Relaxed structures: In0.125Ga0.875As/AlP on GaAs0.3125P0.6875(001)

Each layer is strained to the substrate's lattice, and an alloy is one quasirandom cell.

Bulk In0.125Ga0.875As, strained in its (001) plane (16 As, 14 Ga and 2 In atoms), relaxed in r2SCAN+rVV10:
32
Lattice="7.7824 0 0 0 7.7824 0 0 0 11.7759" pbc="T T T"
Ga 0.024 3.91 0.699
Ga 3.871 3.905 0.709
In 0.023 7.774 0.713
Ga 3.864 7.766 0.719
As 5.843 3.977 2.109
As 1.945 3.89 2.208
As 5.744 7.69 2.207
As 2.032 0.006 2.306
Ga 1.964 1.969 3.718
In 5.828 1.968 3.702
Ga 1.96 5.817 3.706
Ga 5.821 5.81 3.695
As 0.089 1.948 5.246
As 3.893 5.819 5.171
As 7.779 5.833 5.151
As 3.809 1.955 5.265
Ga 3.878 3.91 6.649
Ga 0.014 7.761 6.649
Ga 3.877 7.759 6.649
Ga 0.015 3.912 6.651
As 1.961 3.907 8.096
As 5.823 3.893 8.076
As 1.948 7.769 8.116
As 5.834 7.78 8.096
Ga 1.966 1.961 9.541
Ga 5.815 1.96 9.543
Ga 1.964 5.824 9.543
Ga 5.813 5.823 9.543
As 0.002 2.035 10.947
As 0.01 5.755 10.928
As 3.887 1.942 11.041
As 3.874 5.839 11.02

A superlattice of the two layers (24 Al, 24 As, 20 Ga, 4 In and 24 P atoms), relaxed in r2SCAN:
96
Lattice="7.7824 0 0 0 7.7824 0 0 0 33.9378" pbc="T T T"
Ga 0.025 3.914 0.718
Ga 3.868 3.909 0.733
In 0.027 7.771 0.726
Ga 3.863 7.764 0.734
As 5.843 3.981 2.127
As 1.943 3.892 2.229
As 5.745 7.689 2.217
As 2.033 0.005 2.321
Ga 1.965 1.969 3.728
In 5.831 1.968 3.708
Ga 1.959 5.818 3.719
Ga 5.821 5.812 3.707
As 3.894 5.822 5.18
As 7.778 5.834 5.159
As 0.09 1.946 5.252
As 3.812 1.955 5.27
Ga 0.015 3.912 6.654
Ga 3.879 3.91 6.653
Ga 0.015 7.761 6.654
Ga 3.878 7.76 6.654
As 1.96 3.907 8.098
As 5.824 3.894 8.078
As 1.948 7.769 8.118
As 5.836 7.78 8.098
Ga 1.965 1.961 9.54
Ga 5.817 1.961 9.542
Ga 1.964 5.824 9.544
Ga 5.816 5.823 9.543
As 0.002 2.035 10.944
As 0.01 5.758 10.928
As 3.888 1.942 11.035
As 3.876 5.839 11.015
Ga 0.024 3.91 12.469
Ga 3.874 3.904 12.476
In 0.022 7.778 12.491
Ga 3.867 7.768 12.488
As 5.842 3.976 13.876
As 1.948 3.89 13.97
As 5.741 7.693 13.981
As 2.037 0.006 14.073
Ga 1.971 1.972 15.479
In 5.824 1.973 15.475
Ga 1.965 5.814 15.466
Ga 5.817 5.808 15.459
As 3.893 5.809 16.94
As 7.78 5.83 16.899
As 0.097 1.948 17.003
As 3.804 1.964 17.043
Al 0.018 3.913 18.402
Al 3.876 3.911 18.445
Al 0.017 7.757 18.391
Al 3.876 7.755 18.402
P 5.841 7.775 19.736
P 1.936 3.913 19.79
P 5.848 3.895 19.754
P 1.944 7.757 19.772
Al 1.943 1.94 21.106
Al 5.84 1.94 21.098
Al 1.943 5.839 21.148
Al 5.841 5.839 21.111
P 3.894 1.943 22.455
P 7.78 1.942 22.459
P 3.901 5.837 22.474
P 7.773 5.837 22.479
Al 3.894 0.003 23.817
Al 7.779 0.003 23.818
Al 3.894 3.886 23.818
Al 7.779 3.886 23.818
P 1.943 0.001 25.164
P 5.838 0.002 25.168
P 1.944 3.889 25.169
P 5.837 3.888 25.173
Al 1.941 1.942 26.52
Al 5.839 1.942 26.519
Al 1.941 5.84 26.519
Al 5.839 5.84 26.519
P 3.892 1.935 27.859
P 7.779 1.942 27.877
P 3.891 5.848 27.863
P 7.78 5.84 27.881
Al 3.894 0.003 29.23
Al 7.777 0.003 29.239
Al 3.893 3.889 29.187
Al 7.777 3.888 29.228
P 1.967 3.882 30.542
P 1.948 0.01 30.583
P 5.831 0.004 30.602
P 5.811 3.889 30.561
Al 1.964 1.966 31.928
Al 5.814 1.966 31.941
Al 1.963 5.819 31.889
Al 5.814 5.819 31.93
P 0.004 2.045 33.232
P 0.019 5.745 33.195
P 3.883 1.946 33.329
P 3.864 5.836 33.291
